Relaxed structures from a DFT study of these cases:
- the reaction O-H* + Ru(EtCp)2 → O-Ru(EtCp)* + EtCpH (Ru(EtCp)2 = bis(ethylcyclopentadienyl)ruthenium) at a full inhibitor layer of aniline (bound by aniline + OH* → C6H6N* + H2O; 3.9 per nm²), less one molecule per cell, on amorphous Ta2O5 with 4.7 OH per nm²
- the reaction [C6H5N]H* + Ru(EtCp)2 → [C6H5N]Ru(EtCp)* + EtCpH (Ru(EtCp)2 = bis(ethylcyclopentadienyl)ruthenium) at a full inhibitor layer of aniline (bound by aniline + OH* → C6H6N* + H2O; 3.9 per nm²), less one molecule per cell, on amorphous Ta2O5 with 4.7 OH per nm²
- the reaction [C6H5N]H* + Ru(EtCp)2 → [C6H5N]Ru(EtCp)* + EtCpH (Ru(EtCp)2 = bis(ethylcyclopentadienyl)ruthenium) at a full inhibitor layer of aniline (bound by aniline + OH* → C6H6N* + H2O; 3.9 per nm²) on amorphous Ta2O5 with 4.7 OH per nm²
- bis(ethylcyclopentadienyl)ruthenium adsorbed on a full inhibitor layer of aniline (bound by aniline + OH* → C6H6N* + H2O; 3.9 per nm²) on amorphous Ta2O5 with 4.7 OH per nm²
- bis(ethylcyclopentadienyl)ruthenium adsorbed on a full inhibitor layer of aniline (bound by aniline + OH* → C6H6N* + H2O; 3.9 per nm²), less one molecule per cell, on amorphous Ta2O5 with 4.7 OH per nm²

They can include metastable forms and reference structures, such as a clean host or a free molecule. Learned potentials proposed many of the starting structures, and made any amorphous part.

A slab (C38H50N4O62RuTa24), relaxed in r2SCAN+rVV10 with the first 49 atoms held:
179
Lattice="11.1278 0 0 -0.443 11.4116 0 0 0 32.5" pbc="T T F"
H 3.724 9.519 6
H 2.882 7.387 6.176
O 2.842 9.295 6.318
O 2.924 6.495 6.567
H 0.595 9.244 6.573
H 1.854 0.684 7.546
O 0.745 9.534 7.479
H 6.773 5.905 7.679
O 9.882 7.999 7.74
O 7.698 6.181 7.752
O 4.599 10.291 7.785
O 2.536 0.328 8.125
O 4.84 5.154 8.054
Ta 2.679 9.712 8.248
Ta 3.183 6.081 8.387
O 7.596 0.341 8.471
O 9.711 10.951 8.577
H 5.228 4.593 8.747
O 1.61 5.16 8.701
O 10.525 2.332 8.774
O 10.202 5.142 8.752
Ta 9.133 6.652 8.841
O 3.209 7.957 8.753
Ta 5.841 0.005 9.033
O 1.934 2.64 8.963
Ta 10.502 9.309 9.037
O 4.866 1.625 9.154
Ta 9.224 1.087 9.33
Ta 0.371 3.85 9.551
O 7.918 2.576 9.663
O 1.227 9.525 9.707
Ta 3.028 1.444 9.814
O 8.508 8.423 9.819
O 3.427 10.754 9.916
O -0.254 7.551 10.129
O 3.652 5.793 10.381
O 8.093 5.995 10.474
O 5.946 4.169 10.618
O 5.814 10.594 10.649
Ta 7.89 4.029 10.814
O 9.86 3.814 10.904
O 9.649 0.663 11.041
O 5.704 8.032 10.97
O 10.435 9.963 11.014
O 1.763 1.004 11.234
O 3.557 2.826 11.165
O 1.224 3.877 11.188
Ta 7.494 7.897 11.373
O 2.809 8.551 11.393
Ta 4.365 9.501 11.543
Ta 4.321 4.61 11.553
Ta 0.799 8.425 11.571
Ta -0.276 11.378 12.273
O 7.586 9.395 12.498
O -0.07 2.015 12.604
O 8.012 3.504 12.599
O 1.353 6.862 12.571
O 3.785 11.132 12.553
Ta 1.93 2.709 12.697
O 10.206 8.077 12.673
O 0.993 9.98 12.738
O 5.394 5.521 12.859
Ta 10.048 3.619 13.039
O 2.955 4.632 13.004
O 10.022 5.452 12.96
O 7.742 6.803 12.964
O 4.805 8.861 13.258
O 9.583 10.964 13.637
H 7.916 1.338 13.7
O 3.557 2.257 13.65
O 1.613 0.847 13.785
O 0.826 3.929 13.822
O 7.476 0.535 14.002
Ta 3.466 0.363 14.084
Ta 9.7 7.012 14.078
Ta 1.842 5.868 14.159
Ta 8 10.087 14.244
Ta 6.561 5.901 14.276
O 9.447 3.306 14.814
O 3.078 7.198 14.755
O 0.188 6.714 14.936
O 8.699 8.482 14.929
O 8.378 5.698 15.123
Ta 4.313 8.631 15.096
O 6.143 9.994 15.148
O 3.101 10.076 15.127
O 5.792 7.216 15.239
H 10.502 1.099 15.261
O 6.306 4.285 15.263
O 4.874 0.889 15.363
H 1.754 3.956 15.885
Ta 6.589 0.424 15.963
Ta 8.018 3.864 16.023
N 1.995 4.936 16.003
C 10.703 0.778 16.269
H 1.448 1.788 16.339
O 7.509 2.039 16.26
N 8.204 10.847 16.309
H 4.781 2.911 16.749
C 0.751 1.165 16.891
H 7.893 10.055 16.87
C 9.362 11.354 16.934
H 10.136 6.165 16.962
H 2.313 7.354 17.144
N 4.645 8.514 17.138
H 5.142 5.536 17.216
H 5.466 7.921 17.225
C 1.867 5.26 17.344
C 4.798 3.382 17.72
O 6.188 0.09 17.768
N 8.129 4.583 17.782
C 2.079 6.557 17.835
H 2.625 10.18 17.779
H 1.286 3.273 17.917
C 9.672 6.468 17.891
C 4.95 4.785 17.967
H -0.256 8.221 18.053
C 1.046 0.768 18.189
H 5.092 10.951 18.225
C 1.503 4.269 18.274
C 9.645 10.978 18.251
H 8.348 1.674 18.416
C 4.347 9.022 18.379
C 8.653 5.676 18.452
C 10.108 7.616 18.527
C 3.268 9.896 18.606
H 1.965 1.096 18.66
H 8.935 10.354 18.781
Ru 6.533 3.6 18.937
C -0.309 11.38 18.869
C 4.562 2.744 18.983
H 4.391 1.686 19.121
C 1.984 6.819 19.194
C 8.194 2.201 19.346
H 6.033 8.049 19.306
C 4.897 4.99 19.356
H 2.146 7.829 19.55
C 5.167 8.683 19.477
C 1.406 4.542 19.627
H 9.742 3.726 19.729
C 8.167 6.049 19.719
C 9.597 7.985 19.77
H 5.007 5.939 19.862
C 3.017 10.368 19.891
H -0.113 11.065 19.889
C 4.641 3.73 20.008
H 6.432 1.117 20.1
H 10.204 2.078 20.07
C 9.356 2.777 20.118
C 1.661 5.821 20.106
H 2.171 11.023 20.053
C 7.161 1.902 20.246
H 7.411 5.427 20.2
H 1.127 3.743 20.308
H 9.966 8.868 20.275
C 8.635 7.184 20.366
C 4.9 9.159 20.747
C 3.815 10.004 20.97
H 1.579 6.051 21.162
H 8.246 7.437 21.346
H 3.077 1.853 21.375
C 8.835 2.868 21.526
C 4.371 3.584 21.471
C 7.58 2.374 21.573
H 5.551 8.877 21.568
H 4.767 1.453 21.667
H 3.556 4.276 21.712
H 10.35 5.191 21.687
C 3.983 2.176 21.895
H 5.24 3.932 22.039
H 3.598 10.377 21.963
H 6.98 2.288 22.471
H 10.623 2.857 22.65
C 9.9 4.881 22.631
C 9.653 3.371 22.665
H 8.959 5.424 22.736
H 3.786 2.134 22.967
H 10.561 5.183 23.445
H 9.169 3.099 23.607

A slab (C31H40N4O62RuTa24), relaxed in r2SCAN+rVV10 with the first 49 atoms held:
162
Lattice="11.1278 0 0 -0.443 11.4116 0 0 0 32.5" pbc="T T F"
H 3.724 9.519 6
H 2.882 7.387 6.176
O 2.842 9.295 6.318
O 2.924 6.495 6.567
H 0.595 9.244 6.573
H 1.854 0.684 7.546
O 0.745 9.534 7.479
H 6.773 5.905 7.679
O 9.882 7.999 7.74
O 7.698 6.181 7.752
O 4.599 10.291 7.785
O 2.536 0.328 8.125
O 4.84 5.154 8.054
Ta 2.679 9.712 8.248
Ta 3.183 6.081 8.387
O 7.596 0.341 8.471
O 9.711 10.951 8.577
H 5.228 4.593 8.747
O 1.61 5.16 8.701
O 10.525 2.332 8.774
O 10.202 5.142 8.752
Ta 9.133 6.652 8.841
O 3.209 7.957 8.753
Ta 5.841 0.005 9.033
O 1.934 2.64 8.963
Ta 10.502 9.309 9.037
O 4.866 1.625 9.154
Ta 9.224 1.087 9.33
Ta 0.371 3.85 9.551
O 7.918 2.576 9.663
O 1.227 9.525 9.707
Ta 3.028 1.444 9.814
O 8.508 8.423 9.819
O 3.427 10.754 9.916
O -0.254 7.551 10.129
O 3.652 5.793 10.381
O 8.093 5.995 10.474
O 5.946 4.169 10.618
O 5.814 10.594 10.649
Ta 7.89 4.029 10.814
O 9.86 3.814 10.904
O 9.649 0.663 11.041
O 5.704 8.032 10.97
O 10.435 9.963 11.014
O 1.763 1.004 11.234
O 3.557 2.826 11.165
O 1.224 3.877 11.188
Ta 7.494 7.897 11.373
O 2.809 8.551 11.393
Ta 4.368 9.496 11.549
Ta 4.321 4.613 11.551
Ta 0.803 8.417 11.567
Ta -0.288 11.365 12.282
O 1.331 6.84 12.543
O 7.569 9.377 12.547
O -0.06 1.994 12.579
O 8.001 3.524 12.594
O 10.18 8.06 12.646
O 3.794 11.118 12.566
Ta 1.936 2.687 12.688
O 0.978 9.962 12.75
O 5.364 5.584 12.836
Ta 10.033 3.57 13.033
O 2.956 4.603 13.008
O 10.021 5.409 13.02
O 7.75 6.788 12.957
O 4.807 8.831 13.252
O 9.562 10.97 13.647
O 3.558 2.224 13.658
O 1.603 0.824 13.804
O 0.809 3.895 13.791
Ta 3.458 0.334 14.096
H 8.116 1.377 14.111
Ta 1.821 5.842 14.14
Ta 9.711 7.013 14.069
O 7.541 0.607 14.221
Ta 6.556 5.904 14.242
Ta 7.989 10.09 14.298
O 3.085 7.132 14.728
O 9.402 3.118 14.785
O 0.198 6.764 14.919
O 8.7 8.473 14.948
O 6.332 4.216 15.098
O 8.384 5.667 15.124
Ta 4.292 8.58 15.087
O 3.072 10.015 15.091
O 6.114 9.992 15.152
O 5.801 7.194 15.254
O 4.827 0.813 15.438
H 10.978 0.385 15.473
H 1.547 3.931 15.79
Ta 8.002 3.862 15.957
N 1.833 4.891 15.962
Ta 6.53 0.359 16.089
N 8.184 10.808 16.383
C 10.838 0.48 16.539
O 7.33 2.079 16.493
H 3.921 2.916 16.547
H 1.631 1.378 16.845
H 7.872 10.014 16.941
H 8.678 6.946 17.021
C 9.66 0.026 17.134
N 4.509 8.421 17.13
C 1.424 5.227 17.246
C 0.717 1.03 17.321
H 2.473 7.093 17.337
H 5.325 7.839 17.301
H 4.561 5.357 17.434
H 0.219 3.462 17.459
H 2.327 9.938 17.521
C 4.237 3.143 17.555
N 7.913 4.495 17.759
O 5.746 11.161 17.818
C 0.571 4.363 17.95
C 1.83 6.409 17.874
Ru 6.285 3.198 18.046
C 4.607 4.45 18.02
C 8.578 6.817 18.089
C 4.039 8.909 18.333
C 2.885 9.706 18.421
H 5.496 10.408 18.37
C 9.506 0.168 18.519
H 9.192 8.821 18.521
H 4.251 1.15 18.59
C 4.426 2.215 18.627
C 8.181 5.571 18.6
C 0.565 1.166 18.696
C 8.846 7.88 18.939
H 8.142 11.242 18.983
C 1.439 6.68 19.177
C 10.513 0.734 19.29
H 1.346 1.632 19.286
C 0.187 4.637 19.252
C 5.033 4.321 19.377
H 5.639 8.004 19.466
C 4.74 8.615 19.521
C 4.942 2.941 19.748
H 1.774 7.594 19.652
C 2.451 10.166 19.654
H 1.545 10.756 19.698
H 10.658 3.945 19.767
C 0.627 5.796 19.881
H 5.385 5.118 20.014
C 8.073 5.437 19.993
C 8.705 7.743 20.315
H 5.785 0.357 20.425
H 10.372 0.838 20.36
H 7.797 4.467 20.394
H 7.181 1.433 20.487
C 4.291 9.083 20.748
C 8.316 6.512 20.835
C 3.141 9.859 20.826
H 0.322 6.021 20.895
C 6.248 1.165 20.989
H 8.917 8.577 20.974
C 5.323 2.376 21.077
H 4.401 2.095 21.602
H 4.847 8.835 21.645
H 5.789 3.166 21.672
H 2.784 10.221 21.782
H 8.224 6.379 21.907
H 6.485 0.788 21.986
